Relaxed surfaces of PtAg5 (P-3m1)

Miller indices refer to the conventional cell with roughly a = 2.9 Å, c = 14.2 Å. A slab's termination, or an adsorbate's site, needn't be the most stable one. Unless it was free, the lattice is the bulk crystal's, which may come from another functional.

A (01-12) slab (25 Ag and 5 Pt atoms), relaxed in r2SCAN:
30
Lattice="2.8587 0 0 0 15.0524 0 0 0 23.7764" pbc="T T F"
Ag 0 1.614 7.08
Ag 1.429 4.15 7.069
Ag 0 6.729 7.116
Ag 1.429 9.308 7.173
Ag 0 11.86 7.224
Pt 1.429 14.3 7.522
Ag 1.429 2.458 9.422
Ag 0 4.989 9.422
Ag 1.429 7.541 9.488
Ag 0 10.073 9.559
Pt 0 0.021 9.705
Ag 1.429 12.549 9.682
Ag 0 3.302 11.75
Ag 1.429 5.817 11.801
Pt 1.429 0.814 11.888
Ag 0 8.341 11.888
Ag 1.429 10.864 11.976
Ag 0 13.38 12.027
Pt 0 1.608 14.071
Ag 1.429 4.132 14.094
Ag 0 6.608 14.217
Ag 1.429 9.141 14.288
Ag 0 11.692 14.354
Ag 1.429 14.223 14.355
Pt 1.429 2.381 16.254
Ag 0 4.821 16.552
Ag 1.429 7.373 16.603
Ag 0 0.014 16.697
Ag 0 9.952 16.66
Ag 1.429 12.532 16.707

A (0001) slab (5 Ag and 1 Pt atoms), relaxed in r2SCAN with the first 2 atoms held:
6
Lattice="2.8587 0 0 -1.4293 2.4757 0 0 0 26.2178" pbc="T T F"
Ag 1.429 0.825 11.976
Pt 0 0 14.307
Ag 0 0 7.22
Ag 0 1.65 9.609
Ag 0 1.65 16.636
Ag 1.429 0.825 18.993

A (10-12) slab (25 Ag and 5 Pt atoms), relaxed in r2SCAN:
30
Lattice="2.8587 0 0 0 15.0524 0 0 0 26.844" pbc="T T F"
Ag 0 10.797 7.449
Ag 0 7.971 8.002
Ag 0 5.198 8.69
Pt 1.429 12.55 9.088
Ag 0 2.448 9.382
Ag 1.429 9.79 9.682
Ag 0 14.735 9.992
Ag 1.429 7.06 10.349
Ag 1.429 4.307 11.044
Pt 0 11.737 11.241
Ag 1.429 1.518 11.699
Ag 0 8.949 12.027
Ag 1.429 13.838 12.434
Ag 0 6.211 12.75
Ag 0 3.454 13.422
Pt 1.429 10.981 13.422
Ag 0 0.698 14.094
Ag 1.429 8.123 14.41
Ag 0 13.012 14.817
Ag 1.429 5.391 15.145
Pt 0 10.224 15.603
Ag 1.429 2.602 15.8
Ag 1.429 14.901 16.495
Ag 0 7.226 16.852
Ag 1.429 12.172 17.162
Ag 0 4.461 17.462
Pt 1.429 9.411 17.756
Ag 0 1.711 18.154
Ag 0 13.99 18.842
Ag 0 11.164 19.395

A (10-14) slab (30 Ag and 6 Pt atoms), relaxed in r2SCAN:
36
Lattice="2.8587 0 0 0 17.324 0 0 0 24.5998" pbc="T T F"
Ag 1.429 4.321 7.116
Ag 1.429 7.3 7.128
Ag 1.429 1.34 7.17
Ag 1.429 10.244 7.162
Ag 1.429 13.113 7.229
Pt 1.429 15.848 7.6
Ag 0 2.926 9.146
Ag 0 5.836 9.122
Ag 0 8.763 9.153
Ag 0 11.649 9.219
Ag 0 0.112 9.352
Pt 0 14.443 9.412
Ag 1.429 4.402 11.212
Ag 1.429 7.306 11.205
Ag 1.429 10.21 11.238
Ag 1.429 1.567 11.332
Pt 1.429 13.064 11.332
Ag 1.429 15.97 11.352
Ag 0 8.772 13.248
Ag 0 5.851 13.268
Pt 0 11.678 13.268
Ag 0 0.112 13.394
Ag 0 3.016 13.387
Ag 0 14.532 13.362
Ag 1.429 7.306 15.248
Pt 1.429 10.299 15.188
Ag 1.429 13.093 15.38
Ag 1.429 15.979 15.446
Ag 1.429 1.582 15.478
Ag 1.429 4.492 15.454
Pt 0 8.894 17
Ag 0 6.078 17.43
Ag 0 11.629 17.371
Ag 0 14.498 17.438
Ag 0 0.119 17.472
Ag 0 3.097 17.483

A (01-13) slab (50 Ag and 10 Pt atoms), relaxed in r2SCAN:
60
Lattice="2.8587 0 0 0 32.0761 0 0 0 25.3711" pbc="T T F"
Ag 0 6.112 7.178
Ag 1.429 3.632 7.448
Ag 0 19.615 7.517
Ag 0 1.173 7.83
Ag 1.429 17.181 7.831
Pt 0 14.94 8.623
Pt 1.429 30.993 8.609
Ag 1.429 12.516 8.684
Ag 0 28.559 8.671
Ag 0 10.035 8.987
Ag 1.429 26.062 9.007
Ag 1.429 7.523 9.218
Ag 0 23.545 9.291
Ag 1.429 21.029 9.54
Ag 0 4.912 9.664
Ag 1.429 2.388 10.019
Ag 0 18.448 10.032
Pt 0 0.016 10.654
Pt 1.429 16.061 10.652
Ag 0 13.565 11.025
Ag 1.429 29.598 11.008
Ag 1.429 11.105 11.27
Ag 0 27.139 11.264
Ag 0 8.594 11.526
Ag 1.429 24.641 11.568
Ag 1.429 6.108 11.84
Ag 0 22.122 11.816
Ag 0 3.597 12.179
Ag 1.429 19.64 12.163
Pt 1.429 1.146 12.686
Pt 0 17.184 12.686
Ag 1.429 14.729 13.208
Ag 0 30.772 13.192
Ag 1.429 28.261 13.531
Ag 0 12.247 13.555
Ag 1.429 9.728 13.803
Ag 0 25.775 13.845
Ag 0 7.23 14.107
Ag 1.429 23.264 14.101
Ag 0 20.804 14.346
Ag 1.429 4.771 14.363
Pt 0 2.277 14.717
Pt 1.429 18.308 14.719
Ag 0 15.921 15.34
Ag 1.429 31.981 15.352
Ag 0 29.457 15.707
Ag 1.429 13.34 15.831
Ag 0 10.824 16.081
Ag 1.429 26.846 16.153
Ag 1.429 8.307 16.364
Ag 0 24.334 16.384
Ag 0 5.81 16.7
Pt 0 19.429 16.748
Ag 1.429 21.853 16.687
Pt 1.429 3.376 16.762
Ag 0 1.119 17.541
Ag 1.429 17.188 17.54
Ag 0 14.754 17.854
Ag 1.429 30.737 17.923
Ag 0 28.257 18.193

A (01-11) slab (50 Ag and 10 Pt atoms), relaxed in r2SCAN:
60
Lattice="2.8587 0 0 0 28.8574 0 0 0 26.5948" pbc="T T F"
Ag 0 7.232 7.24
Ag 1.429 9.695 7.651
Ag 0 24.194 7.658
Ag 1.429 26.633 8.036
Ag 0 12.142 8.093
Ag 1.429 2.462 8.629
Ag 0 16.861 8.635
Pt 0 0.078 8.748
Pt 1.429 14.475 8.75
Ag 0 4.929 8.991
Ag 1.429 19.337 9.013
Ag 0 21.851 9.405
Ag 1.429 7.436 9.636
Ag 0 9.956 10.126
Ag 1.429 24.35 10.054
Ag 1.429 12.382 10.625
Ag 0 26.809 10.581
Pt 1.429 0.425 11.024
Pt 0 14.849 11.027
Ag 0 2.877 11.085
Ag 1.429 17.296 11.086
Ag 1.429 5.346 11.544
Ag 0 19.797 11.468
Ag 1.429 22.276 11.974
Ag 0 7.859 12.1
Ag 0 24.766 12.544
Ag 1.429 10.342 12.632
Ag 1.429 27.239 13.049
Ag 0 12.805 13.078
Pt 0 0.85 13.297
Pt 1.429 15.278 13.297
Ag 1.429 3.318 13.546
Ag 0 17.751 13.517
Ag 1.429 20.214 13.963
Ag 0 5.791 14.051
Ag 0 22.697 14.495
Ag 1.429 8.281 14.621
Ag 0 10.759 15.127
Ag 1.429 25.21 15.051
Ag 1.429 13.261 15.509
Ag 0 27.679 15.51
Pt 1.429 1.274 15.57
Pt 0 15.707 15.568
Ag 0 3.748 16.014
Ag 1.429 18.174 15.97
Ag 1.429 6.206 16.541
Ag 0 20.601 16.469
Ag 1.429 23.12 16.958
Ag 0 8.705 17.189
Ag 1.429 11.22 17.581
Ag 0 25.627 17.604
Pt 0 1.621 17.847
Pt 1.429 16.081 17.845
Ag 0 13.695 17.96
Ag 1.429 28.094 17.965
Ag 0 18.414 18.502
Ag 1.429 3.924 18.559
Ag 0 6.363 18.937
Ag 1.429 20.861 18.944
Ag 0 23.325 19.355

A (10-10) slab (25 Ag and 5 Pt atoms), relaxed in r2SCAN:
30
Lattice="2.8587 0 0 0 14.2147 0 0 0 27.6036" pbc="T T F"
Ag 1.429 9.779 7.347
Ag 0 12.114 8.117
Ag 1.429 7.254 8.764
Pt 1.429 0.049 9.192
Ag 0 2.416 9.447
Ag 0 9.566 9.748
Ag 1.429 4.779 10.203
Ag 1.429 11.863 10.673
Ag 0 7.109 11.255
Pt 0 14.212 11.497
Ag 1.429 2.403 11.936
Ag 1.429 9.485 12.257
Ag 0 4.744 12.806
Ag 0 11.829 13.173
Pt 1.429 0 13.802
Ag 1.429 7.107 13.802
Ag 0 2.386 14.43
Ag 0 9.47 14.797
Ag 1.429 4.73 15.347
Ag 1.429 11.811 15.667
Pt 0 0.002 16.107
Ag 0 7.105 16.349
Ag 1.429 2.352 16.93
Ag 1.429 9.436 17.401
Ag 0 4.648 17.855
Ag 0 11.799 18.156
Pt 1.429 14.165 18.411
Ag 1.429 6.96 18.84
Ag 0 2.101 19.486
Ag 1.429 4.436 20.257

A (02-23) slab (45 Ag and 9 Pt atoms), relaxed in r2SCAN with the first 20 atoms held:
54
Lattice="2.8587 0 0 -1.4293 29.3835 0 0 0 24.9862" pbc="T T F"
Ag 0 19.979 10.6
Ag 1.429 22.507 10.793
Ag 0 25.035 10.986
Ag 1.429 27.545 11.183
Pt 1.429 0.626 11.392
Ag 0 3.09 11.601
Ag 1.429 5.6 11.798
Ag 0 8.128 11.991
Ag 1.429 10.656 12.183
Ag 0 13.166 12.38
Pt 1.429 15.63 12.589
Ag 0 18.095 12.799
Ag 1.429 20.605 12.996
Ag 0 23.133 13.188
Ag 1.429 25.66 13.381
Ag 0 28.171 13.578
Pt 0 1.252 13.787
Ag 1.429 3.716 13.996
Ag 0 6.226 14.193
Ag 1.429 8.754 14.386
Ag 0 7.095 7.242
Ag 1.429 9.585 7.318
Ag 0 12.088 7.53
Ag 0 16.876 7.924
Pt 1.429 14.479 8.066
Ag 1.429 19.373 8.165
Ag 0 21.903 8.382
Ag 1.429 24.456 8.569
Ag 0 27.001 8.715
Ag 1.429 2.454 9.129
Pt 0 0.036 9.161
Ag 0 4.944 9.285
Ag 1.429 7.474 9.604
Ag 0 10.028 9.757
Ag 1.429 12.506 10.013
Pt 0 15.05 10.314
Ag 1.429 17.492 10.358
Ag 0 11.269 14.607
Ag 1.429 13.752 14.825
Pt 0 16.201 14.859
Ag 1.429 18.755 15.176
Ag 0 21.273 15.38
Ag 1.429 23.789 15.7
Ag 0 26.316 15.806
Pt 1.429 1.835 16.017
Ag 1.429 28.801 16.052
Ag 0 4.253 16.467
Ag 1.429 6.79 16.615
Ag 0 9.332 16.817
Ag 1.429 11.853 17.043
Pt 1.429 16.731 17.101
Ag 0 14.339 17.264
Ag 0 19.085 17.679
Ag 1.429 21.551 17.744

A (10-15) slab (60 Ag and 12 Pt atoms), relaxed in r2SCAN:
72
Lattice="2.8587 0 0 0 37.6979 0 0 0 25.602" pbc="T T F"
Ag 0 5.558 7.172
Ag 0 8.435 7.472
Ag 1.429 27.316 7.525
Ag 0 11.256 7.871
Ag 1.429 30.116 7.875
Ag 0 16.734 8.447
Ag 1.429 35.574 8.427
Ag 1.429 0.776 8.618
Pt 0 13.922 8.562
Pt 1.429 32.77 8.559
Ag 0 19.644 8.651
Ag 1.429 3.701 8.811
Ag 0 22.577 8.922
Ag 0 25.478 9.188
Ag 1.429 6.703 9.294
Ag 1.429 9.566 9.676
Ag 0 28.403 9.691
Pt 1.429 12.316 10.198
Pt 0 31.161 10.196
Ag 1.429 15.284 10.5
Ag 0 34.129 10.491
Ag 1.429 18.088 10.594
Ag 0 36.933 10.57
Ag 0 2.101 10.739
Ag 1.429 20.94 10.787
Ag 0 4.975 11.094
Ag 1.429 23.857 11.078
Ag 0 7.883 11.492
Ag 1.429 26.719 11.477
Pt 0 10.715 11.932
Pt 1.429 29.559 11.93
Ag 0 13.605 12.309
Ag 1.429 32.45 12.31
Ag 0 16.515 12.641
Ag 1.429 35.346 12.626
Ag 1.429 0.479 12.784
Ag 0 19.335 12.818
Ag 1.429 3.299 12.961
Ag 0 22.165 12.976
Ag 1.429 6.209 13.293
Ag 0 25.061 13.292
Pt 1.429 9.099 13.67
Pt 0 27.953 13.672
Ag 1.429 11.931 14.11
Ag 0 30.793 14.125
Ag 1.429 14.838 14.508
Ag 0 33.655 14.524
Ag 0 36.572 14.815
Ag 1.429 17.713 14.863
Ag 0 1.726 15.008
Ag 1.429 20.579 15.032
Ag 0 4.53 15.102
Ag 1.429 23.383 15.111
Pt 0 7.498 15.404
Pt 1.429 26.35 15.406
Ag 0 10.248 15.927
Ag 1.429 29.109 15.911
Ag 0 13.111 16.308
Ag 1.429 32.033 16.414
Ag 1.429 34.935 16.68
Ag 0 16.113 16.791
Ag 1.429 0.17 16.951
Pt 1.429 5.892 17.04
Ag 0 19.038 16.984
Pt 0 24.741 17.043
Ag 1.429 3.08 17.155
Ag 0 21.938 17.175
Ag 1.429 8.558 17.731
Ag 0 27.395 17.727
Ag 1.429 11.379 18.13
Ag 0 30.196 18.077
Ag 1.429 14.256 18.43

A (12-32) slab (60 Ag and 12 Pt atoms), relaxed in r2SCAN:
72
Lattice="7.5633 0 0 2.1609 14.3374 0 0 0 24.6147" pbc="T T F"
Ag 1.58 2.278 7.227
Ag 3.203 4.75 7.191
Ag 4.869 7.203 7.208
Ag 6.528 9.661 7.243
Ag 8.145 12.092 7.298
Pt 7.514 0.061 7.649
Ag 6.393 2.535 7.983
Ag 8.077 4.86 7.997
Ag 2.173 7.292 8.024
Ag 3.841 9.707 8.067
Ag 5.458 12.184 8.068
Pt 4.909 0.142 8.418
Ag 3.758 2.6 8.935
Ag 5.407 5.004 8.923
Ag 7.076 7.401 8.923
Ag 8.733 9.812 8.96
Ag 2.83 12.159 9.045
Pt 2.244 0.235 9.148
Ag 1.023 2.718 9.926
Ag 2.675 5.118 9.921
Ag 4.347 7.531 9.958
Ag 6.003 9.947 9.977
Ag 7.648 12.283 10.069
Pt 7.031 0.361 10.173
Ag 5.876 2.872 10.838
Ag 7.52 5.264 10.839
Ag 1.622 7.666 10.865
Ag 3.286 10.051 10.917
Pt 4.306 0.493 11.012
Ag 4.927 12.441 10.952
Ag 3.181 2.997 11.771
Ag 4.829 5.372 11.806
Ag 6.49 7.78 11.825
Pt 1.62 0.608 11.858
Ag 8.152 10.161 11.884
Ag 2.239 12.542 11.913
Ag 8.025 3.139 12.702
Ag 2.112 5.52 12.73
Pt 6.484 0.735 12.757
Ag 3.774 7.901 12.79
Ag 5.436 10.309 12.808
Ag 7.084 12.684 12.843
Pt 3.797 0.85 13.602
Ag 5.337 3.24 13.663
Ag 6.979 5.63 13.698
Ag 8.642 8.015 13.749
Ag 2.745 10.417 13.775
Ag 4.388 12.809 13.776
Pt 1.072 0.983 14.442
Ag 2.616 3.398 14.546
Ag 4.262 5.734 14.638
Ag 5.918 8.15 14.657
Ag 7.59 10.563 14.694
Ag 9.242 12.963 14.689
Pt 5.859 1.109 15.467
Ag 7.435 3.522 15.569
Ag 1.532 5.869 15.655
Ag 3.188 8.28 15.692
Ag 4.858 10.677 15.692
Ag 6.506 13.081 15.679
Pt 3.194 1.202 16.197
Ag 4.806 3.497 16.546
Ag 6.423 5.973 16.547
Ag 8.091 8.389 16.591
Ag 2.187 10.821 16.618
Ag 3.872 13.145 16.632
Pt 0.589 1.282 16.966
Ag 2.12 3.589 17.317
Ag 3.736 6.02 17.372
Ag 5.395 8.478 17.407
Ag 7.062 10.931 17.423
Ag 8.684 13.403 17.387

A (01-13) slab (25 Ag and 5 Pt atoms), relaxed in r2SCAN with the first 12 atoms held:
30
Lattice="2.8587 0 0 -1.4293 16.038 0 0 0 24.9925" pbc="T T F"
Pt 0 0 10.491
Ag 0 13.589 10.84
Ag 1.429 11.099 11.21
Ag 0 8.592 11.588
Ag 1.429 6.086 11.967
Ag 0 3.595 12.337
Pt 1.429 1.146 12.686
Ag 1.429 14.736 13.034
Ag 0 12.245 13.404
Ag 1.429 9.739 13.783
Ag 0 7.232 14.161
Ag 1.429 4.741 14.532
Ag 0 6.152 7.285
Ag 1.429 3.69 7.545
Ag 0 1.24 7.835
Pt 0 14.957 8.446
Ag 1.429 12.511 8.549
Ag 0 10.025 8.957
Ag 1.429 7.533 9.316
Ag 0 4.928 9.784
Ag 1.429 2.42 10.106
Pt 0 2.198 14.78
Ag 0 15.818 15.249
Ag 1.429 13.282 15.681
Ag 0 10.806 16.036
Ag 1.429 8.292 16.397
Pt 1.429 3.304 16.844
Ag 0 5.776 16.812
Ag 0 1.012 17.493
Ag 0 14.614 17.754
